Relaxed surfaces of PdCo6Pt (P-6m2)

Miller indices refer to the conventional cell with roughly a = 5.2 Å, c = 4.2 Å. A slab's termination, or an adsorbate's site, needn't be the most stable one. Unless it was free, the lattice is the bulk crystal's, which may come from another functional.

A (0001) slab (18 Co, 3 Pd and 3 Pt atoms, net moment 36.4 μB), relaxed in r2SCAN with the first 8 atoms held:
24
Lattice="5.182 0 0 -2.591 4.4877 0 0 0 24.5471" pbc="T T F"
Co 1.215 0.702 11.247
Co 3.967 0.702 11.247
Pd 0 2.992 11.247
Co 2.591 3.084 11.247
Co 0 1.407 13.3
Pt 2.591 1.496 13.3
Co -1.372 3.784 13.3
Co 1.372 3.784 13.3
Pd 0 2.992 7.014
Co 1.248 0.72 7.218
Co 3.934 0.72 7.218
Co 2.591 3.047 7.218
Co 0 1.434 9.154
Pt 2.591 1.496 9.225
Co -1.349 3.771 9.154
Co 1.349 3.771 9.154
Pd 0 2.992 15.318
Co 1.224 0.707 15.386
Co 3.958 0.707 15.386
Co 2.591 3.074 15.386
Co 0 1.454 17.341
Co -1.332 3.761 17.341
Co 1.332 3.761 17.341
Pt 2.591 1.496 17.448

A (10-10) slab (18 Co, 3 Pd and 3 Pt atoms, net moment 37.1 μB), relaxed in r2SCAN with the first 8 atoms held:
24
Lattice="4.1068 0 0 0 5.182 0 0 0 26.2473" pbc="T T F"
Pt 2.053 2.591 11.628
Co 2.053 0 11.716
Co 0 1.215 12.422
Co 0 3.967 12.422
Co 2.053 1.219 13.827
Co 2.053 3.963 13.827
Co 0 0 14.527
Pd 0 2.591 14.62
Pt 2.053 0 7.169
Co 2.053 2.591 7.294
Co 0 1.394 7.918
Co 0 3.788 7.918
Co 2.053 1.382 9.336
Co 2.053 3.8 9.336
Co 0 2.591 10.046
Pd 0 0 10.127
Pt 2.053 0 16.112
Co 2.053 2.591 16.196
Co 0 1.362 16.919
Co 0 3.82 16.919
Co 2.053 1.393 18.316
Co 2.053 3.789 18.316
Co 0 2.591 18.924
Pd 0 0 19.171

A (20-21) slab (36 Co, 6 Pd and 6 Pt atoms, net moment 73.9 μB), relaxed in r2SCAN with the first 16 atoms held:
48
Lattice="5.182 0 0 2.591 9.3597 0 0 0 24.6127" pbc="T T F"
Co 5.182 6.535 11.078
Co 1.376 1.789 11.2
Co 3.806 1.789 11.2
Pd 2.591 6.491 11.159
Co 3.963 8.673 11.449
Co 6.401 8.673 11.449
Pt 5.182 3.971 11.488
Co 2.591 3.929 11.565
Co 2.591 0.779 13.047
Pd 5.182 0.735 13.129
Co 3.806 5.393 13.169
Co 6.558 5.393 13.169
Co 1.372 2.917 13.418
Co 3.81 2.917 13.418
Co 2.591 7.533 13.534
Pt 5.182 7.575 13.457
Pd 5.182 8.589 7.083
Co 1.187 3.917 7.335
Co 3.997 3.917 7.335
Co 2.592 8.623 7.296
Pt 2.592 6.082 7.486
Co 1.251 1.411 7.576
Co 3.933 1.41 7.577
Co 5.183 6.029 7.66
Co 5.183 2.906 9.127
Pd 2.592 2.856 9.191
Co 3.962 7.535 9.183
Co 6.403 7.535 9.183
Co 2.592 0.271 9.531
Co 3.946 5.057 9.463
Co 6.419 5.057 9.463
Pt 5.183 0.366 9.569
Pd 5.182 4.338 15.047
Co 2.59 4.432 15.057
Co 3.837 8.992 15.168
Co 6.526 8.992 15.168
Pt 2.591 1.853 15.427
Co 3.836 6.538 15.437
Co 6.527 6.539 15.437
Co 5.181 1.801 15.485
Co 1.248 3.293 17.043
Co 3.933 3.293 17.043
Co 2.59 8.009 16.952
Pd 5.181 7.949 17.22
Co 1.199 0.792 17.28
Co 3.982 0.792 17.28
Co 5.181 5.383 17.335
Pt 2.59 5.468 17.448

A (10-11) slab (24 Co, 4 Pd and 4 Pt atoms, net moment 49.2 μB), relaxed in r2SCAN with the first 12 atoms held:
32
Lattice="5.182 0 0 2.591 6.0833 0 0 0 25.8327" pbc="T T F"
Pt 5.182 1.952 11.148
Co 2.591 1.886 11.208
Co 5.182 4.51 11.591
Pd 2.591 4.442 11.653
Co 1.372 0.329 12.633
Co 3.81 0.329 12.633
Co 1.376 2.752 13.199
Co 3.806 2.752 13.199
Co 2.591 4.659 14.238
Pt 5.182 4.724 14.178
Co 2.591 1.199 14.621
Pd 5.182 1.131 14.683
Co 3.918 3.358 7.297
Co 6.446 3.358 7.297
Pt 2.591 5.361 8.118
Co 5.182 5.156 8.239
Pd 2.591 1.553 8.455
Co 5.182 1.771 8.579
Co 3.91 3.601 9.6
Co 6.454 3.601 9.6
Co 3.979 6.068 10.183
Co 6.385 6.068 10.183
Co 1.373 3.107 15.663
Co 3.809 3.107 15.663
Co 3.864 5.547 16.232
Co 6.5 5.547 16.232
Co 5.182 1.296 17.222
Pt 2.591 1.544 17.345
Co 2.591 4.021 17.602
Pd 5.182 3.787 17.791
Co 3.86 5.849 18.531
Co 6.504 5.849 18.531
